Relaxed structures: amorphous Ge35As16Te49

A learned potential made each cell by melting and quenching, and DFT then relaxed it at 0 K.

A cell of the glass, with its volume free (16 As, 35 Ge and 49 Te atoms), relaxed in r2SCAN+rVV10:
100
Lattice="14.7191 0 0 0 14.7191 0 0 0 14.7191" pbc="T T T"
Te 8.737 1.913 0.071
Te 13.701 10.811 0.21
Ge 3.279 13.553 0.209
As 2.527 9.594 0.866
Te 8.107 12.727 1.05
Ge 10.604 13.623 1.135
Te 1.861 7.083 1.429
As 4.504 6.793 1.489
Te 10.507 4.347 1.634
Te 7.732 7.196 1.577
Te 3.074 3.664 1.706
Ge 10.479 7.151 1.786
As 4.781 9.23 1.825
Te 9.676 9.939 1.842
As 1.247 1.774 1.88
Ge 11.764 11.553 1.861
Ge 11.182 1.157 2.112
Ge 13.021 4.725 2.242
Ge 7.734 1.788 2.503
Te 5.481 0.494 2.603
Te 2.57 13.141 2.676
Ge 5.141 12.5 3.218
Ge 14.335 2.907 3.387
Te 6.588 4.056 3.38
As 13.199 6.947 3.382
Te 13.357 0.479 3.886
Ge 4.315 2.595 3.995
Ge 3.878 9.066 4.129
Te 9.516 1.015 4.226
Te 12.827 11.549 4.244
Ge 10.529 3.891 4.65
Te 10.851 6.93 4.641
Te 1.452 9.878 4.589
Te 7.73 9.736 4.696
Te 3.554 6.577 4.924
As 8.543 12.217 5.012
Ge 14.43 6.342 5.433
Te 0.705 3.903 5.53
Ge 8.101 4.158 5.608
Ge 5.367 10.124 5.774
Ge 10.792 11.727 5.889
Te 4.756 12.652 5.881
As 1.592 7.814 6.259
Te 7.695 6.595 6.357
Ge 13.251 0.213 6.566
As 10.498 9.564 7.118
Te 0.465 13.268 7.104
Te 10.959 13.948 7.3
Te 3.195 1.11 7.402
Te 7.105 2.463 7.398
As 4.578 3.344 7.415
Te 11.007 3.123 7.514
Ge 5.157 6.524 7.476
Ge 13.057 6.793 7.465
Te 7.664 12.555 7.463
As 12.922 9.265 7.809
As 13.543 2.302 7.942
Te 5.107 9.114 8.119
Ge 11.496 5.383 8.838
Te 0.415 6.075 8.994
Te 9.286 10.799 9.076
Te 1.641 10.196 9.203
Te 9.343 6.853 9.479
Ge 0.489 13.976 9.644
Ge 2.535 0.71 9.931
Ge 4.249 3.838 9.881
Te 13.174 0.836 10.168
As 12.623 8.872 10.229
Ge 7.866 4.517 10.264
Te 4.94 6.268 10.371
Ge 0.331 8.277 10.377
Te 5.914 13.041 10.375
As 12.517 11.292 10.627
Te 1.892 3.104 10.721
Ge 0.241 11.758 10.782
Te 10.032 2.738 11.043
As 11.953 4.466 11.183
Te 6.014 2.374 11.267
Ge 4.458 0.157 11.445
Te 8.361 13.726 11.711
Ge 10.407 6.283 11.885
As 3.573 10.79 11.919
Te 7.924 9.586 12.517
Te 1.061 7.412 12.721
Te 8.276 5.176 12.968
Ge 1.254 11.279 12.991
Ge 11.939 11.408 13.053
Ge 3.223 8.783 13.343
Te 1.311 13.944 13.335
Te 11.323 13.94 13.333
Te 11.702 7.718 13.624
As 4.724 6.787 13.721
Ge 7.124 7.428 13.789
Ge 4.864 0.449 13.938
Ge 10.125 9.842 13.879
Te 4.647 3.094 13.953
Ge 7.313 14.511 14.029
Te 4.918 11.693 14.05
Te 14.426 2.055 14.502
Te 14.102 4.79 14.59

A cell of the glass, with its volume free (16 As, 35 Ge and 49 Te atoms), relaxed in r2SCAN+rVV10:
100
Lattice="14.4412 0 0 0 14.4412 0 0 0 14.4412" pbc="T T T"
Te 4.814 10.712 0.218
Te 9.506 4.865 0.473
Ge 7.447 7.011 0.716
Te 0.06 13.767 0.931
Te 1.445 7.931 0.962
Ge 0.775 11.1 1.01
Ge 8.06 0.757 1.196
Ge 0.213 3.863 1.244
As 10.601 0.042 1.311
Ge 8.683 11.207 1.497
Te 4.991 0.985 1.64
As 6.33 12.019 1.984
Ge 8.233 3.164 2.097
Ge 11.042 6.492 2.148
Te 12.709 10.464 2.091
Te 8.929 8.727 2.293
Te 4.946 8.473 2.367
Ge 13.384 7.886 2.508
Te 6.116 4.603 2.582
As 12.882 4.742 2.842
As 10.168 12.684 2.907
Te 1.248 1.84 3.027
As 11.624 2.649 3.14
Ge 3.9 2.896 3.243
Te 1.959 11.187 3.601
Te 2.672 5.44 3.814
Ge 2.399 8.356 3.868
Ge 5.661 14.025 3.854
Te 8.661 0.072 4.011
Te 5.867 10.498 4.078
Ge 9.56 3.424 4.201
Ge 6.855 6.449 4.517
Te 9.545 5.987 4.695
Ge 14.317 5.233 4.9
Te 13.257 13.697 4.881
Ge 12.768 1.828 5.102
Te 14.172 8.268 5.089
Te 3.13 13.929 5.154
As 0.553 2.82 5.373
Ge 0.029 11.051 5.51
Te 4.688 1.881 5.635
Te 10.919 9.439 5.794
Ge 3.754 5.746 6.204
Te 3.789 8.407 6.466
Te 6.152 4.767 6.6
Te 7.461 12.232 6.635
As 11.2 13.59 6.586
Te 9.21 2.549 6.693
Te 12.429 5.147 6.967
Ge 4.06 12.075 7.089
As 11.564 1.562 7.233
Ge 8.987 10.251 7.368
Ge 11.519 7.515 7.545
Te 7.492 8.195 7.91
Te 1.475 11.255 7.883
Te 0.934 0.618 8.17
Ge 14.272 3.109 8.176
Te 2.118 4.886 8.189
Ge 1.543 8.512 8.151
As 8.489 13.943 8.405
Te 12.314 12.35 8.665
Te 6.465 1.072 8.829
Ge 9.631 7.334 9.146
As 4.391 13.919 9.058
As 3.894 3.181 9.16
Ge 10.229 10.958 9.379
Te 13.017 8.405 9.498
Te 5.391 10.42 9.841
As 2.719 1.119 10.007
Te 5.148 6.629 9.995
Te 9.289 4.987 10.263
Te 14.21 4.11 10.722
Te 8.391 12.441 10.656
Te 11.476 1.476 10.786
As 10.73 8.969 10.756
Te 2.12 8.489 10.947
As 13.729 0.062 11.061
Ge 4.46 12.471 11.066
Ge 3.795 4.593 11.225
Ge 7.22 5.968 11.515
Te 1.949 12.605 11.721
Ge 9.685 0.043 11.945
Ge 4.801 8.661 11.879
Ge 1.902 6.063 12.182
Ge 0.113 2.052 12.362
Te 13.638 10.673 12.558
Te 7.851 8.2 12.697
Te 8.118 1.836 12.846
Te 5.772 4.355 13.092
Ge 13.218 13.19 13.146
Te 5.69 13.321 13.193
Te 2.535 2.133 13.332
As 9.624 10.999 13.634
As 10.776 13.178 13.706
Te 11.977 7.174 13.814
Ge 0.091 5.999 14.083
Ge 11.762 9.779 14.137
Ge 2.854 13.876 14.086
Te 12.791 2.635 14.18
Te 3.744 6.301 14.259

A cell of the glass, with its volume free (16 As, 35 Ge and 49 Te atoms), relaxed in r2SCAN+rVV10:
100
Lattice="14.5891 0 0 0 14.5891 0 0 0 14.5891" pbc="T T T"
Ge 3.071 8.239 0.155
Te 10.773 14.565 0.262
Ge 8.341 7.023 0.464
Ge 11.235 8.648 0.584
Ge 11.748 12.15 0.583
Ge 13.749 9.356 1.114
As 2.867 6.015 1.232
Ge 3.733 12.787 1.159
Te 4.645 2.796 1.304
As 12.31 3.233 1.327
Te 4.714 9.82 1.435
Te 1.825 0.245 1.465
As 12.89 0.86 1.515
Ge 0.397 6.081 1.594
Te 8.322 4.534 1.746
Te 7.251 13.832 1.653
Te 14.06 11.92 1.993
Te 10.101 10.703 2.112
Te 14.41 3.827 2.877
Te 11.21 6.755 2.892
As 0.344 8.198 2.905
Te 7.15 8.06 3.116
Ge 5.237 13.116 3.194
Ge 5.863 4.192 3.264
Ge 3.484 9.377 3.793
Ge 12.202 0.758 3.89
Te 3.204 6.63 3.914
Te 2.007 11.537 4.044
Te 3.076 3.439 4.171
Ge 12.853 8.357 4.193
Te 7.243 2.097 4.282
Ge 11.861 10.764 4.285
Ge 9.218 7.433 4.508
As 6.662 11.492 4.484
Te 11.234 3.147 4.685
Te 10.216 13.878 4.882
Ge 5.479 0.29 4.999
Te 14.547 0.596 5.074
Ge 6.055 6.28 5.178
Ge 4.905 10.261 5.683
Te 9.712 9.802 5.773
Te 8.67 5.49 6.069
Te 13.018 6.655 6.233
Ge 10.099 1.461 6.394
Ge 13.527 2.929 6.388
Te 14.24 10.85 6.36
Te 7.13 13.317 6.354
As 2.921 3.32 6.76
Te 3.886 0.914 7.025
Te 2.327 8.055 7.141
Ge 13.211 13.774 7.102
Te 6.19 8.463 7.163
As 3.757 11.926 7.192
Te 7.752 2.206 7.318
Te 5.018 4.753 7.571
Ge 1.807 10.569 7.911
As 10.606 8.636 7.974
Ge 0.085 7.192 8.206
Te 11.952 1.531 8.26
Ge 12.591 10.085 8.358
Te 0.871 14.128 8.572
Ge 4.36 7.109 8.824
Te 0.555 4.767 8.986
Te 5.294 11.311 9.275
As 8.886 9.788 9.421
Te 10.967 5.494 9.476
Te 11.872 12.301 9.543
Te 8.748 1.56 9.974
As 13.891 8.779 10.018
As 1.155 10.378 10.299
Ge 14.396 12.545 10.328
Ge 13.306 5.175 10.93
Te 7.217 5.707 10.891
Ge 8.72 7.896 11.013
Ge 5.293 13.363 10.991
As 11.053 7.279 11.424
Ge 1.199 1.206 11.526
Te 4.9 2.82 11.474
As 6.715 0.902 11.551
Ge 9.532 3.973 11.597
Te 12.584 2.692 11.736
Ge 9.6 10.835 11.688
Te 2.851 13.603 11.893
Te 8.621 13.163 12.44
Te 13.999 13.915 12.538
Te 4.466 7.787 12.552
Te 1.842 5.417 12.863
Te 7.872 9.328 12.99
Te 11.942 10.639 12.962
As 6.205 12.211 13.009
Ge 6.405 6.201 13.432
Te 10.517 5.829 13.546
Te 0.873 9.288 13.688
Ge 5.786 3.775 13.762
As 14.053 5.982 13.827
Ge 13.686 3.532 13.938
Te 1.586 2.506 14.05
Te 8.227 2.779 14.089
As 5.442 14.151 14.37
Ge 1.368 12.647 14.495

A cell of the glass, with its volume free (16 As, 35 Ge and 49 Te atoms), relaxed in r2SCAN+rVV10:
100
Lattice="14.3981 0 0 0 14.3981 0 0 0 14.3981" pbc="T T T"
As 4.735 6.214 0.079
As 4.673 0.321 0.172
Ge 13.29 0.638 0.151
Ge 10.584 7.331 0.582
Ge 8.703 13.196 0.765
As 6.933 6.987 0.935
Te 7.792 2.683 0.951
Ge 10.523 3.159 0.989
Ge 0.35 7.387 1.117
As 11.262 10.581 1.355
Te 2.316 1.492 1.533
Te 6.737 11.415 1.702
Te 12.122 5.745 1.944
Ge 3.728 9.358 1.918
Ge 5.581 13.69 2.247
Ge 7.092 4.877 2.264
As 9.644 8.883 2.259
Ge 13.83 1.616 2.45
Te 10.693 12.644 2.899
Te 2.444 7.208 2.999
Te 4.854 3.94 3.085
Te 2.29 11.281 3.231
Te 7.533 0.704 3.332
Te 13.497 9.481 3.346
Te 11.188 1.966 3.442
Te 0.391 3.935 3.479
Ge 2.487 0.564 3.932
Ge 8.463 11.01 4
Ge 11.282 8.236 4.069
As 4.047 13.028 4.092
Te 8.811 5.212 4.247
Te 0.027 13.884 4.16
Ge 12.533 3.825 4.783
Te 6.078 9.481 4.792
Ge 1.409 8.815 5.031
Ge 12.41 11.466 5.136
Te 4.631 5.723 5.238
Ge 11.949 6.179 5.448
Te 2.913 2.568 5.548
Te 7.71 13.091 5.59
Ge 7.097 5.928 6.115
Te 10.395 9.818 6.057
Ge 5.258 11.756 6.18
Te 5.553 1.837 6.325
Te 0.017 6.712 6.316
Ge 13.918 0.468 6.591
As 7.13 8.316 6.898
Te 0.164 10.683 6.945
Te 9.079 1.843 7.132
Te 13.28 2.937 7.184
Te 11.852 13.434 7.295
Te 3.07 9.359 7.456
As 4.871 7.533 7.66
Te 10.664 6.331 7.76
Ge 12.979 8.596 7.831
Te 1.81 14.242 7.822
Ge 5.623 3.237 8.536
Ge 9.389 4.09 8.471
As 7.201 5.154 8.481
Ge 7.472 0.135 8.702
Te 3.223 4.224 8.814
Ge 9.989 11.287 8.999
Ge 14.227 12.409 9.035
Te 6.048 11.394 9.121
Ge 11.097 1.035 9.189
Ge 1.255 2.051 9.435
As 5.301 7.07 10.047
Te 14.132 4.801 10.168
Te 8.946 9.017 10.227
Te 14.049 7.635 10.314
As 4.18 12.723 10.33
Te 12.304 10.705 10.42
Te 9.417 13.622 10.476
Te 6.225 1.744 10.555
Ge 6.409 9.227 10.602
Te 1.979 11.219 10.634
Te 13.452 0.291 10.673
As 3.059 7.347 10.942
Te 10.112 3.463 10.971
As 11.6 7.305 11.309
Ge 2.995 4.766 11.531
Te 2.301 1.782 12.023
Ge 12.158 4.925 11.953
Ge 11.715 12.687 12.294
Ge 1.604 13.243 12.531
As 14.074 2.047 12.636
Te 5.458 4.459 12.648
Ge 4.995 11.966 12.573
As 5.951 9.724 12.943
Ge 4.014 8.154 13.043
Te 6.839 13.792 13.018
Te 8.686 6.285 13.478
Te 12.45 8.488 13.521
Te 9.681 11.124 13.64
Te 10.778 0.865 13.835
Te 1.129 5.217 14.088
Te 1.955 9.357 14.163
Te 13.925 12.463 14.16
Ge 13.13 4.079 14.263
As 3.352 12.601 14.264

A cell of the glass, with its volume free (16 As, 35 Ge and 49 Te atoms), relaxed in r2SCAN+rVV10:
100
Lattice="14.6153 0 0 0 14.6153 0 0 0 14.6153" pbc="T T T"
Te 7.11 8.762 0.205
As 11.728 8.741 0.345
Ge 2.124 13.211 0.412
Ge 10.372 14.584 0.457
Ge 3.736 2.327 0.592
Te 6.494 2.989 1.132
As 6.82 13.554 1.147
Te 3.23 10.909 1.162
Te 11.767 12.572 1.308
Ge 14.281 6.159 1.441
Ge 9.726 10.76 1.44
Te 14.111 1.293 1.49
Te 2.007 5.292 2.11
Te 9.454 5.677 2.156
Ge 1.249 9.258 2.184
Ge 7.488 7.361 2.383
Ge 7.417 0.913 2.51
Te 9.946 1.557 2.491
Ge 11.229 7.594 2.531
Ge 1.238 14.255 2.455
As 8.392 12.494 2.745
Ge 3.271 7.591 2.862
Te 3.174 1.316 3.137
Te 5.583 5.787 3.277
Te 14.014 10.693 3.293
Ge 0.365 2.841 3.591
Te 12.383 4.139 3.612
As 13.231 6.649 3.645
Te 6.337 11.134 3.637
Ge 4.625 13.751 3.996
Te 10.307 9.589 4.065
Ge 7.698 9.019 4.234
Ge 0.324 12.982 4.441
As 12.788 14.202 4.496
As 6.741 0.303 4.77
Te 6.027 2.696 5.483
Te 2.472 7.763 5.475
Te 14.476 1.188 5.757
Ge 6.087 6.176 5.893
Te 2.337 3.988 6.012
Te 4.266 9.764 6.136
As 9.478 3.551 6.209
As 11.968 3.589 6.195
Te 9.334 12.471 6.198
Te 8.744 6.035 6.255
As 6.634 8.549 6.407
Ge 1.73 12.118 6.451
Ge 11.898 13.022 6.493
Te 3.791 13.91 6.569
Te 12.911 10.631 7.003
Ge 3.924 2.108 7.167
Te 13.032 5.661 7.317
Ge 3.915 5.781 7.357
Ge 0.321 3.85 8.182
As 9.385 0.737 8.359
Te 11.984 0.162 8.472
Ge 9.119 11.322 8.535
Te 0.791 13.308 8.728
Te 9.62 3.306 8.816
Te 5.642 4.042 8.784
Te 9.673 8.798 8.895
Te 6.543 11.49 8.86
Ge 13.652 11.432 9.339
Ge 7.199 6.206 9.485
Te 1.524 5.877 9.589
Te 2.541 1.535 9.672
Te 4.913 7.905 9.745
Te 6.344 14.244 10.281
Te 3.084 12.205 10.4
Ge 3.329 4.025 10.543
Ge 9.91 12.546 10.519
As 8.887 0.152 10.701
Te 13.352 3.124 10.674
As 14.384 9.557 10.763
Ge 6.828 9.608 10.917
As 12.281 12.557 11.032
Te 11.666 6.518 11.217
Ge 10.443 8.97 11.412
Ge 0.725 1.426 11.75
Ge 4.582 6.132 11.696
As 14.5 5.148 11.808
Te 5.826 2.129 11.873
Ge 1.361 11.005 11.984
As 12.444 10.303 12.166
Te 7.223 5.462 12.256
Te 5.156 11.251 12.4
Te 9.028 11.197 12.529
Te 9.793 3.192 12.809
Te 1.868 3.594 12.922
Te 11.668 1.134 13.126
Ge 8.755 7.524 13.051
Ge 3.141 9.863 13.31
Ge 7.677 1.855 13.64
Te 3.089 7.295 13.599
Te 0.037 12.492 13.644
Te 3.789 0.106 13.66
Ge 11.07 6.599 13.795
As 8.268 14.098 13.886
Te 12.77 4.602 14.544
Te 14.373 8.368 14.612

A cell of the glass, with its volume free (16 As, 35 Ge and 49 Te atoms), relaxed in r2SCAN+rVV10:
100
Lattice="14.5834 0 0 0 14.5834 0 0 0 14.5834" pbc="T T T"
Te 7.558 3.777 0.235
As 10.872 8.413 0.151
Te 0.978 1.384 0.348
Ge 14.305 9.548 0.433
Ge 10.039 10.764 0.442
Te 13.18 4.774 0.488
As 1.385 7.687 0.672
Te 0.564 11.978 0.958
Ge 4.34 2.641 1.563
Ge 4.488 6.493 1.579
Te 6.92 8.61 1.597
Te 9.698 4.767 1.678
Ge 9.253 7.356 1.683
Te 3.89 10.381 1.744
Te 11.241 1.437 1.881
Te 3.918 0.095 2.039
Ge 14.059 6.829 2.02
As 12.514 8.816 1.974
Te 2.588 4.459 2.294
Te 6.672 14.228 2.272
Ge 13.395 2.825 2.502
As 6.569 3.117 2.587
As 2.818 8.182 2.651
Te 10.685 11.755 2.783
Te 6.258 5.604 3.568
As 6.98 10.35 3.685
Ge 9.795 0.483 3.975
As 3.5 11.814 4.011
Te 0.694 1.228 4.227
Te 10.013 7.492 4.16
Ge 9.387 10.012 4.236
Te 0.961 11.78 4.408
Ge 14.388 6.462 4.539
Te 12.506 4.505 4.608
As 13.531 8.808 5.044
Te 9.084 2.813 5.188
Te 4.878 2.157 5.403
Ge 4.49 4.781 5.421
Te 6.088 8.803 5.617
Ge 3.491 9.96 5.658
Te 7.17 12.926 5.678
Te 11.739 14.145 5.805
Ge 14.23 2.938 5.909
Ge 2.06 5.99 5.878
Ge 0.857 9.677 6.357
Te 1.676 14.56 6.593
Te 10.025 10.609 6.697
Ge 11.922 8.768 6.939
Ge 2.927 2.217 7.139
As 12.371 1.709 7.182
As 1.276 4.074 7.37
Ge 5.317 13.979 7.407
Ge 9.828 1.916 7.461
Te 5.995 5.592 7.55
Te 10.694 6.553 7.509
Ge 6.62 10.901 7.506
Ge 9.581 13.942 7.63
Te 3.886 11.575 7.785
Te 1.73 7.744 8.109
Te 14.385 11.249 8.2
As 12.954 5.499 8.306
As 12.724 9.509 9.144
As 13.369 0.598 9.152
Te 9.288 3.779 9.234
Ge 14.065 7.432 9.45
Te 4.152 1.901 9.478
Ge 4.925 4.423 9.579
Te 5.622 8.757 9.648
Te 11.415 13.482 9.674
Te 6.672 13.177 9.794
Te 7.845 1.178 10.219
Ge 11.655 4.445 10.156
Ge 8.576 6.947 10.47
Ge 12.702 2.327 10.829
Te 2.89 5.606 10.762
As 4.238 12.233 10.939
Te 0.511 3.147 11.393
Te 6.648 5.138 11.543
Ge 4.883 7.204 11.633
Te 2.321 10.011 11.749
Ge 9.657 14.281 11.685
Ge 5.614 10.36 11.769
Te 0.111 13.551 11.767
Te 10.736 6.061 11.934
Te 0.013 6.99 11.963
As 8.035 10.743 12.117
Ge 2.118 0.936 12.43
Te 13.294 9.568 12.577
Te 8.049 8.185 12.844
Te 11.372 1.477 12.865
Te 11.528 11.926 13.204
Ge 1.793 12.118 13.22
Ge 4.28 8.959 13.431
Te 4.121 13.352 13.395
Te 4.471 2.821 13.518
Ge 3.1 5.178 13.815
Ge 0.896 3.856 14.002
Ge 13.172 14.037 14.112
Te 7.868 14.068 14.258
As 7.678 11.428 14.483
